Relaxed crystal structures

BaMnSb2 (I4/mmm), relaxed in r2SCAN:
{"group": "I4/mmm", "cell": {"a": 4.474, "c": 24.771}, "sites": [["Ba", "4e", 0, 0, 0.1126], ["Mn", "4d", 0, 0.5, 0.25], ["Sb", "4c", 0, 0.5, 0], ["Sb", "4e", 0, 0, 0.3158]]}

BaMnAs2 (Pmm2), relaxed in r2SCAN:
{"group": "Pmm2", "cell": {"a": 23.652, "b": 4.129, "c": 4.25}, "sites": [["Ba", "1b", 0, 0.5, 0.498], ["Ba", "2e", 0.2799, 0, 0.0006], ["Ba", "1c", 0.5, 0, -0.019], ["Mn", "2e", 0.1411, 0, 0.4982], ["Mn", "2f", 0.1432, 0.5, -0.0017], ["As", "2e", 0.0801, 0, -0.0019], ["As", "2f", 0.2046, 0.5, 0.4982], ["As", "2e", 0.3893, 0, 0.4813], ["As", "2f", 0.3908, 0.5, 0.1167]]}

RaMnAs2 (Pmm2), relaxed in r2SCAN:
{"group": "Pmm2", "cell": {"a": 24.274, "b": 4.177, "c": 4.311}, "sites": [["Ra", "1b", 0, 0.5, 0.498], ["Ra", "2e", 0.2789, 0, 0.0006], ["Ra", "1c", 0.5, 0, -0.017], ["Mn", "2e", 0.14, 0, 0.4982], ["Mn", "2f", 0.1421, 0.5, -0.0017], ["As", "2e", 0.0814, 0, -0.002], ["As", "2f", 0.201, 0.5, 0.4983], ["As", "2e", 0.3886, 0, 0.4882], ["As", "2f", 0.3904, 0.5, 0.1319]]}

BaMnAs2 (P21/m), relaxed in r2SCAN:
{"group": "P2_1/m", "cell": {"a": 4.249, "b": 4.166, "c": 34.871, "beta": 93.53}, "sites": [["Ba", "2e", 0.2985, 0.25, 0.0961], ["Ba", "2e", 0.8966, 0.75, 0.2857], ["Ba", "2e", 0.9701, 0.75, 0.4358], ["Mn", "2e", 0.7497, 0.25, 0.9995], ["Mn", "2e", 0.8476, 0.25, 0.1929], ["Mn", "2e", 0.347, 0.75, 0.1919], ["As", "2e", 0.7711, 0.75, 0.0419], ["As", "2e", 0.826, 0.75, 0.1505], ["As", "2e", 0.3686, 0.25, 0.2346], ["As", "2e", 0.4179, 0.75, 0.3608], ["As", "2e", 0.054, 0.25, 0.3603], ["As", "2e", 0.4894, 0.25, 0.4817]]}
